Relaxed structures: InP/GaAs0.3125P0.25Sb0.4375 on InP(001)

Each layer is strained to the substrate's lattice, and an alloy is one quasirandom cell.

Bulk GaAs0.3125P0.25Sb0.4375, strained in its (001) plane (5 As, 16 Ga, 4 P and 7 Sb atoms), relaxed in r2SCAN+rVV10:
32
Lattice="8.3226 0 0 0 8.3226 0 0 0 11.4117" pbc="T T T"
Ga 4.163 4.155 0.489
Ga 8.317 4.302 0.599
Ga 4.19 8.304 0.721
Ga 8.28 8.219 0.825
Sb 2.118 4.2 2.104
Sb 6.2 4.192 2.108
As 2.114 8.268 2.094
P 6.197 8.269 2.11
Ga 6.233 1.917 3.457
Ga 2.083 1.952 3.469
Ga 2.237 6.363 3.626
Ga 6.081 6.384 3.604
Sb 0.006 2.003 5.029
Sb 4.152 2.039 5.028
Sb 0.005 6.304 5.026
P 4.151 6.337 5.04
Ga 4.092 4.335 6.351
Ga 0.106 4.16 6.491
Ga 4.155 8.203 6.549
Ga 0.002 8.306 6.686
As 2.138 4.199 7.887
Sb 6.216 4.185 7.884
P 2.117 8.288 7.886
P 6.203 8.276 7.886
Ga 6.129 1.912 9.224
Ga 2.188 1.999 9.176
Ga 2.093 6.327 9.268
Ga 6.235 6.388 9.322
Sb 0 2.033 10.672
As 4.154 2.003 10.661
As 0.004 6.332 10.654
As 4.159 6.301 10.66

A superlattice of the two layers (6 As, 24 Ga, 24 In, 30 P and 12 Sb atoms), relaxed in r2SCAN:
96
Lattice="8.3226 0 0 0 8.3226 0 0 0 34.7783" pbc="T T T"
In 4.179 4.284 0.674
In 8.304 4.172 0.799
In 4.163 8.233 0.767
In 8.322 8.306 0.895
P 2.112 4.187 2.197
P 6.208 4.188 2.231
P 2.114 8.302 2.28
P 6.208 8.303 2.285
In 2.112 2.103 3.687
In 6.208 2.096 3.7
In 2.084 6.223 3.736
In 6.236 6.231 3.749
P 0.002 2.091 5.133
P 4.157 2.091 5.196
P 0.002 6.235 5.192
P 4.157 6.234 5.207
In 0 0.016 6.629
In 8.321 4.147 6.641
In 4.158 0.003 6.654
In 4.16 4.16 6.668
P 2.073 0.004 8.11
P 6.246 0.004 8.111
P 2.073 4.158 8.113
P 6.247 4.158 8.114
In 2.077 2.083 9.577
In 6.242 2.084 9.581
In 2.077 6.241 9.573
In 6.242 6.24 9.577
P 0.001 2.089 11.041
P 4.156 2.09 11.039
P 0.001 6.232 11.04
P 4.157 6.234 11.045
In 4.157 0.006 12.492
In 0.007 4.16 12.521
In 4.15 4.156 12.529
In 0 8.322 12.483
P 2.073 0.008 13.948
P 6.245 0.008 13.937
P 2.073 4.153 14.017
P 6.245 4.151 13.98
In 6.263 2.059 15.435
In 2.081 6.276 15.434
In 6.238 6.26 15.399
In 2.057 2.044 15.466
P 4.175 2.038 16.891
P 4.176 6.272 16.887
P 8.304 6.279 16.891
P 8.306 2.05 16.97
Ga 4.165 4.152 18.048
Ga 8.314 4.208 18.111
Ga 4.218 8.316 18.203
Ga 8.262 8.281 18.253
As 2.107 8.284 19.528
Sb 2.106 4.186 19.618
Sb 6.211 4.181 19.629
P 6.211 8.288 19.586
Ga 2.086 1.932 20.947
Ga 6.233 1.91 20.954
Ga 2.219 6.382 21.077
Ga 6.102 6.397 21.072
Sb 0.012 1.997 22.505
Sb 4.149 2.036 22.505
Sb 0.01 6.318 22.501
P 4.149 6.344 22.482
Ga 4.09 4.344 23.806
Ga 0.111 4.164 23.945
Ga 4.155 8.198 24.005
Ga 0.004 8.31 24.16
As 2.139 4.202 25.338
Sb 6.218 4.189 25.335
P 2.121 8.285 25.34
P 6.202 8.274 25.34
Ga 2.19 1.996 26.618
Ga 6.129 1.911 26.671
Ga 2.095 6.327 26.715
Ga 6.234 6.391 26.774
Sb 0.006 2.03 28.112
As 4.151 1.998 28.098
As 0.009 6.334 28.092
As 4.155 6.302 28.1
Ga 4.164 4.153 29.324
Ga 8.32 4.303 29.438
Ga 4.178 8.302 29.574
Ga 8.292 8.215 29.678
Sb 2.122 4.202 30.928
Sb 6.2 4.191 30.927
P 6.195 8.26 30.934
As 2.116 8.263 30.977
Ga 6.242 1.912 32.258
Ga 2.074 1.979 32.318
Ga 6.078 6.376 32.427
Ga 2.253 6.327 32.492
Sb 4.175 2.049 33.825
Sb 8.302 2.028 33.842
Sb 8.311 6.286 33.83
P 4.182 6.304 33.877
